Relaxed structures from a DFT study of interstitial H near the interface of amorphous Al2O3 on amorphous InGaZnO4

They can include metastable forms and reference structures, such as a clean host or a free molecule. Learned potentials proposed many of the starting structures, and made any amorphous part.

A periodic cell (Al104Ga40In40O316Zn40), relaxed in HSE06:
540
Lattice="11 11 0 -11 11 0 0 0 25.6374" pbc="T T T"
O -3.422 9.463 0.216
O 7.578 9.463 0.216
O 0.263 9.904 0.228
O 0.262 20.904 0.228
Ga -2.696 3.752 0.302
Ga -2.696 14.752 0.302
In 2.586 3.95 0.486
In 2.585 14.95 0.486
O -5.301 7.194 0.639
O 5.699 7.194 0.639
Zn -4.09 11.225 0.649
Zn 6.91 11.225 0.649
Zn -7.458 11.545 0.665
Zn 3.542 11.545 0.665
In -1.594 9.069 1.046
In -1.594 20.069 1.046
O -2.018 5.325 1.077
In -0.045 6.13 1.147
In -7.422 7.518 1.059
In 3.578 7.518 1.059
O 1.389 7.707 1.109
Ga -5.313 16.309 1.066
O -2.018 16.325 1.077
Ga 5.687 16.309 1.066
In -0.045 17.13 1.147
O 1.389 18.707 1.109
O -5.161 14.22 1.169
O 5.839 14.22 1.169
O 3.835 5.398 1.279
O 3.835 16.398 1.279
O -1.919 2.682 1.611
Zn -0.009 2.881 1.615
O -7.661 9.806 1.577
O 3.339 9.806 1.577
O -7.944 13.209 1.633
O 3.056 13.209 1.633
O -1.919 13.682 1.611
Zn -0.009 13.881 1.615
O 0.388 0.951 1.722
O 0.388 11.951 1.722
Zn -9.539 9.639 1.819
Zn 1.461 9.639 1.819
O 0.92 4.469 2.182
O 0.92 15.469 2.182
O -5.19 11.284 2.317
O 5.81 11.284 2.317
O -1.342 7.528 2.517
O -2.192 10.556 2.483
O 8.808 10.556 2.483
O -1.342 18.528 2.517
Ga -5.184 13.103 2.564
Ga 5.816 13.103 2.564
O -4.621 5.565 2.855
Zn -2.558 5.795 2.932
O -4.621 16.565 2.855
Zn -2.558 16.794 2.932
O -6.706 7.699 3.068
O 4.294 7.699 3.068
Ga -0.627 11.284 3.085
Ga 10.373 11.284 3.085
Ga -8.15 13.017 3.432
Ga 2.85 13.017 3.432
Zn -2.144 2.853 3.52
O 0.414 9.716 3.487
In -6.726 9.875 3.457
In 4.274 9.875 3.457
Zn -2.144 13.853 3.52
O 0.414 20.716 3.487
O 1.071 6.71 3.702
O 1.071 17.71 3.702
O -3.832 13.043 3.813
O 7.168 13.043 3.813
Ga -0.249 7.967 3.947
O -6.394 13.659 3.877
O 4.606 13.659 3.877
Ga -0.249 18.967 3.947
Ga 1.357 4.866 3.964
Zn -5.998 15.669 3.98
Zn 5.002 15.669 3.98
Ga 1.357 15.866 3.964
In -3.615 10.902 4.131
In 7.385 10.902 4.131
O -8.093 11.341 4.119
O 2.907 11.341 4.119
O -1.7 4.546 4.263
Zn 2.888 7.11 4.265
In -4.986 7.326 4.285
In 6.014 7.326 4.285
O -1.7 15.546 4.263
Zn 2.888 18.11 4.265
O 1.647 3 4.365
O -4.971 9.383 4.4
O 6.029 9.383 4.4
O 1.647 14 4.365
O -0.881 1.448 4.484
O -0.881 12.448 4.484
O 3.216 5.174 4.562
O 3.216 16.174 4.562
O -3.109 6.901 5.008
Zn -9.386 10.174 5.031
Zn 1.614 10.174 5.031
O -3.109 17.901 5.008
O -8.026 8.824 5.126
O 2.974 8.824 5.126
O -2.252 10.07 5.507
O 8.748 10.07 5.507
Ga -5.299 13.398 5.506
Ga 5.701 13.398 5.506
O -4.828 15.199 5.527
O 6.172 15.199 5.527
Zn 0.131 2.955 5.675
O -0.376 8.108 5.739
Zn 0.131 13.955 5.675
O -0.376 19.108 5.739
O 0.859 4.909 5.882
O -4.431 11.869 5.938
O 6.569 11.869 5.938
O 0.859 15.909 5.882
In -2.758 5.006 5.955
In -2.758 16.006 5.955
O -5.946 6.837 6.121
O 5.054 6.837 6.121
In 2.789 4.033 6.372
In 2.789 15.033 6.372
In -1.228 11.537 6.491
In 9.772 11.537 6.491
In -2.348 8.228 6.57
O -6.864 13.32 6.585
O 4.136 13.32 6.585
In -2.348 19.228 6.57
Zn 0.279 6.54 6.719
O -10.176 10.735 6.724
O 0.824 10.735 6.724
Zn 0.279 17.54 6.719
In -7.131 8.296 6.933
In 3.869 8.296 6.933
O -1.267 2.597 7.037
O -1.267 13.597 7.037
Zn -8.26 11.939 7.117
Zn 2.74 11.939 7.117
O 1.493 2.536 7.19
O 1.493 13.536 7.19
O -6.847 10.392 7.297
O 4.153 10.392 7.297
Zn -5.369 5.397 7.386
O -1.609 6.307 7.367
Zn -5.369 16.397 7.386
O -1.609 17.307 7.367
O 1.73 7.696 7.613
O 1.73 18.696 7.613
In -4.628 10.819 7.672
In 6.372 10.819 7.672
O -3.568 4.434 7.786
O -3.942 8.814 7.808
O 7.059 8.814 7.808
O -3.568 15.434 7.786
Ga 0.821 9.31 7.923
Ga 0.821 20.31 7.923
O 3.988 4.494 8.001
O 3.988 15.494 8.001
O -2.56 11.422 8.153
O 8.44 11.422 8.153
In -2.91 13.559 8.511
In 8.09 13.559 8.511
Ga -6.585 13.72 8.559
Ga 4.415 13.72 8.559
O -0.865 9.062 8.655
O -4.916 12.892 8.655
O 6.084 12.892 8.655
O -0.865 20.062 8.655
In 0.246 3.02 8.816
In 0.246 14.02 8.816
Zn -2.441 5.513 9.013
O -6.8 8.327 9.027
O 4.2 8.327 9.027
Zn -2.441 16.513 9.013
O -7.662 12.168 9.115
O 3.338 12.168 9.115
Ga -7.111 10.222 9.19
Ga 3.889 10.222 9.19
O -5.085 6.112 9.278
O 5.915 6.112 9.278
O -9.022 9.771 9.351
O 1.978 9.771 9.351
O -0.029 1.094 9.553
O -1.559 3.793 9.635
Zn 2.253 7.595 9.58
In -4.704 8.139 9.643
In 6.296 8.139 9.643
O -0.029 12.094 9.553
O -1.559 14.793 9.635
Zn 2.253 18.595 9.58
O -5.297 10.382 9.784
O 5.703 10.382 9.784
O 1.663 3.902 10.02
In -1.629 10.926 9.989
In 9.371 10.926 9.989
O 1.663 14.902 10.02
Zn -9.327 11.513 10.147
Zn 1.673 11.513 10.147
O -2.673 7.058 10.226
Ga -1.014 7.908 10.153
O -2.673 18.058 10.226
Ga -1.014 18.908 10.153
Ga 4.699 5.297 10.373
O 0.485 6.927 10.401
O -6.488 14.44 10.373
O 4.512 14.44 10.373
Ga 4.699 16.297 10.373
O 0.485 17.927 10.401
Zn -4.859 12.238 10.556
Zn 6.141 12.238 10.556
O -2.907 12.502 10.592
O 8.093 12.502 10.592
O 3.219 6.432 10.769
O 3.219 17.432 10.769
Ga 2.864 3.029 11.192
Ga 2.864 14.029 11.192
O -1.256 9.375 11.315
O -1.256 20.375 11.315
In 1.188 5.329 11.612
In 1.188 16.329 11.612
In -1.807 2.844 11.741
O -8.82 12.422 11.722
O 2.18 12.422 11.722
In -1.807 13.844 11.741
O -7.618 9.365 11.863
O 3.382 9.365 11.863
O -5.558 5.935 12.033
O 5.442 5.935 12.033
Zn -3.457 6.271 11.975
Ga -6.776 7.522 11.989
Ga 4.224 7.522 11.989
O -5.107 8.487 11.957
O 5.892 8.487 11.957
Zn -3.457 17.271 11.975
O -5.741 12.216 12.241
O 5.259 12.216 12.241
O -0.059 3.698 12.265
O -0.059 14.698 12.265
O -2.887 4.517 12.402
Zn -6.007 10.332 12.42
Zn 4.993 10.332 12.42
O -2.887 15.517 12.402
O 2.842 4.268 12.517
O 2.842 15.268 12.517
O -0.867 1.092 12.8
O -0.867 12.092 12.8
Ga 0.955 1.272 13.074
Ga -1.208 8.937 13.114
Ga 0.955 12.272 13.074
Ga -1.208 19.937 13.114
O -2.703 7.755 13.216
O -2.704 18.755 13.216
Ga -8.713 9.114 13.349
Ga 2.288 9.114 13.349
Zn 4.354 4.902 13.444
O 0.544 8.28 13.437
Zn 4.354 15.902 13.444
O 0.544 19.28 13.437
O 3.27 7.357 13.525
O 3.27 18.357 13.525
O 0.598 5.615 13.656
Ga -5.061 13.037 13.699
Ga 5.939 13.037 13.699
O 0.598 16.615 13.656
Ga -4.315 8.434 13.768
Ga 6.685 8.434 13.768
O -3.211 13.184 13.786
O 7.789 13.183 13.786
O -9.459 10.753 13.932
O 1.541 10.753 13.932
O -5.126 14.839 14.028
O 5.875 14.839 14.028
Al 0.06 3.999 14.051
Al -3.243 4.057 14.066
O -4.755 10.183 14.081
O 6.245 10.183 14.081
Al 0.06 14.999 14.051
Al -3.243 15.057 14.066
O 1.021 2.546 14.345
O 1.021 13.546 14.345
O -1.513 9.935 14.604
O 9.487 9.935 14.604
Al 0.652 6.982 14.664
Al 0.652 17.982 14.664
O -1.552 3.819 14.848
In -1.693 12.066 14.795
In 9.307 12.066 14.795
O -1.552 14.819 14.848
O -3.525 5.576 15.046
O -3.525 16.576 15.046
O -7.887 9.23 15.124
O 3.113 9.23 15.124
O -5.251 7.604 15.227
O 5.749 7.604 15.227
Al -7.35 7.506 15.338
Al 3.65 7.506 15.338
O 4.135 5.699 15.359
O -5.68 12.449 15.381
O 5.32 12.449 15.381
O 4.135 16.699 15.359
O -0.796 7.235 15.616
O -0.796 18.235 15.616
Al -9.048 10.438 15.674
Al 1.952 10.438 15.674
Al -4.814 10.93 15.679
Al 6.186 10.93 15.679
Al -5.163 5.684 15.831
O 1.981 6.774 15.757
Al -5.163 16.684 15.831
O 1.981 17.774 15.757
O 3.082 3.408 15.855
O 3.082 14.408 15.855
Al 1.413 2.531 16.096
O 0.676 4.271 16.128
Al 2.459 5.052 16.104
Al -2.359 6.49 16.065
Al -1.165 8.971 16.061
Al 1.413 13.531 16.096
O 0.676 15.271 16.128
Al 2.459 16.052 16.104
Al -2.359 17.49 16.065
Al -1.165 19.971 16.061
O -3.175 11.316 16.225
O 7.825 11.316 16.225
O -8.754 12.004 16.324
O 2.246 12.004 16.324
O -2.805 8.246 16.375
O 8.194 8.246 16.375
O 0.467 9.664 16.386
Al -6.396 13.76 16.424
Al 4.604 13.76 16.424
O 0.467 20.664 16.386
O -0.466 1.877 16.458
O -0.466 12.877 16.458
Al -1.165 3.579 16.667
Al -1.165 14.579 16.667
O -5.464 9.75 16.802
O 5.536 9.75 16.802
O -5.244 15.098 16.784
O 5.756 15.098 16.784
Al -4.485 8.215 16.935
Al 6.515 8.215 16.935
O -2.065 5.143 17.204
O -2.916 13.807 17.246
O 8.085 13.807 17.246
O -2.065 16.143 17.204
O -7.034 7.665 17.3
O 3.966 7.665 17.3
O -4.338 6.388 17.366
O -4.338 17.388 17.366
Al -3.708 4.319 17.625
Al -3.708 15.319 17.625
O -8.272 10.163 17.701
O 2.728 10.163 17.701
Al -6.808 9.312 17.849
Al 4.192 9.312 17.849
Al -3.096 12.153 17.778
Al 7.904 12.153 17.778
O 2.529 5.218 17.873
O -6.7 12.932 17.937
O 4.3 12.932 17.937
O 2.529 16.218 17.873
O 1.54 2.58 18.074
Al 0.984 9.583 18.096
O 1.54 13.58 18.074
Al 0.984 20.583 18.096
Al -8.364 12.057 18.153
Al 2.636 12.057 18.153
Al 2.737 6.882 18.341
Al 2.737 17.882 18.341
O -0.678 3.514 18.504
O -0.678 14.514 18.504
Al 1.149 4.311 18.629
O 1.377 7.949 18.575
O -0.806 9.094 18.576
Al 1.148 15.311 18.629
O 1.377 18.949 18.575
O -0.806 20.094 18.576
Al -0.109 1.794 18.651
O -4.268 8.491 18.717
O 6.732 8.491 18.717
O -4.509 11.537 18.651
O 6.491 11.537 18.651
Al -0.109 12.794 18.651
O -10.13 11.207 18.84
O 0.87 11.207 18.84
O -1.671 11.814 18.755
O 9.329 11.814 18.755
O 0.116 5.751 18.896
O 0.116 16.751 18.896
Al -3.795 6.781 19.148
Al -3.795 17.781 19.148
Al -1.541 5.05 19.213
Al -1.541 16.05 19.213
O -3.535 4.742 19.334
O -2.059 6.833 19.332
Al -0.306 7.439 19.282
O -3.535 15.742 19.334
O -2.059 17.833 19.332
Al -0.306 18.439 19.282
Al -5.879 12.509 19.475
Al 5.121 12.509 19.475
O -6.45 9.351 19.632
O 4.55 9.351 19.632
Al -1.517 10.306 19.658
Al 9.483 10.306 19.658
Al -4.62 9.967 19.791
Al 6.38 9.967 19.791
O 3.468 6.743 19.949
O -7.658 11.886 19.89
O 3.342 11.886 19.89
O 3.468 17.743 19.949
O 1.873 4.252 20.343
O 1.873 15.252 20.343
O -5.046 6.389 20.355
O 5.954 6.389 20.355
O 0.45 1.918 20.454
O -3.006 10.171 20.503
O 7.994 10.171 20.503
O 0.45 12.918 20.454
O -5.014 13.804 20.457
O 5.986 13.804 20.457
Al -6.15 7.767 20.738
Al 4.85 7.767 20.738
Al -10.031 11.203 20.724
Al 0.969 11.202 20.724
Al -4.845 15.625 20.789
Al 6.155 15.625 20.789
O -1.231 4.708 20.943
O -8.94 9.761 20.853
O 2.06 9.761 20.853
Al -7.248 10.468 20.945
Al 3.752 10.468 20.945
O -5.429 11.355 20.881
O 5.571 11.355 20.881
O -1.231 15.708 20.943
O 0.104 7.476 21.008
O 0.104 18.476 21.008
Al 2.951 5.478 21.054
O -0.562 10.379 21.09
Al 2.951 16.478 21.054
O -0.562 21.379 21.09
Al 1.301 3.007 21.472
O -4.799 8.787 21.453
O 6.201 8.787 21.453
Al 1.301 14.007 21.472
O 4.375 4.573 21.638
O 4.375 15.573 21.638
Al 0.059 5.78 21.806
Al 1.66 8.173 21.77
Al -4.402 12.665 21.814
Al 6.599 12.665 21.814
Al 0.059 16.78 21.806
Al 1.66 19.173 21.77
O -7.384 8.252 22.001
O 3.616 8.252 22.001
O 1.828 6.286 22.149
Al -3.409 9.621 22.13
Al 7.591 9.621 22.13
O 1.828 17.286 22.149
O -2.739 13.347 22.247
O 8.261 13.347 22.247
O -3.814 4.854 22.305
O -3.814 15.854 22.305
Al -2.128 4.201 22.39
Al -2.128 15.201 22.39
O -10.005 11.469 22.537
O 0.995 11.469 22.537
O -8.312 13.457 22.5
O 2.688 13.457 22.5
O 0.441 3.982 22.633
O 0.441 14.982 22.633
O -7.138 10.937 22.752
O 3.862 10.937 22.752
Al -0.396 10.241 22.872
Al -6.856 14.363 22.91
Al 4.143 14.363 22.91
Al -0.396 21.241 22.872
O -1.945 9.075 22.985
O 9.055 9.075 22.985
O -4.007 11.107 23.001
O 6.993 11.107 23.001
O -1.213 5.938 23.084
O -5.393 13.391 23.124
O 5.607 13.391 23.124
O -1.213 16.938 23.084
O 0.761 8.856 23.272
Al -8.537 11.854 23.303
Al 2.463 11.854 23.303
O 0.761 19.856 23.272
O -5.963 6.458 23.601
O 5.037 6.458 23.601
Al -6.851 7.921 23.626
Al 4.149 7.921 23.626
Al -4.42 5.76 23.71
Al -5.65 10.841 23.719
Al 5.349 10.841 23.719
Al -4.42 16.76 23.71
Al -1.717 7.462 23.753
Al -1.717 18.462 23.753
Al -2.303 12.724 23.863
Al 8.697 12.724 23.863
O -1.688 3.542 24.197
O -3.414 7.162 24.185
O -5.633 9.136 24.236
O 5.367 9.136 24.236
O -1.013 11.528 24.177
O 9.987 11.528 24.177
O -1.688 14.542 24.197
O -3.414 18.162 24.185
Al 0.099 3.923 24.323
Al 0.099 14.923 24.323
O -6.938 14.475 24.676
O 4.062 14.475 24.676
O 2.832 8.054 24.757
O 2.832 19.054 24.757
Al 1.042 8.393 25.004
O -8.862 11.529 24.96
O 2.138 11.529 24.96
Al -5.286 13.645 25.018
Al 5.714 13.645 25.018
Al 1.042 19.393 25.004
O -4.307 4.614 25.102
O -4.307 15.614 25.102
O 1 5.12 25.219
O -0.733 7.659 25.22
Al -4.443 8.218 25.18
Al 6.557 8.218 25.18
O -5.808 11.811 25.212
O 5.192 11.811 25.212
O -3.499 12.958 25.174
O 7.501 12.958 25.174
O 1 16.12 25.219
O -0.733 18.659 25.22
O 0.567 2.56 25.328
O 0.567 13.56 25.328
Al 0.43 0.735 25.49
Al 0.43 11.735 25.49
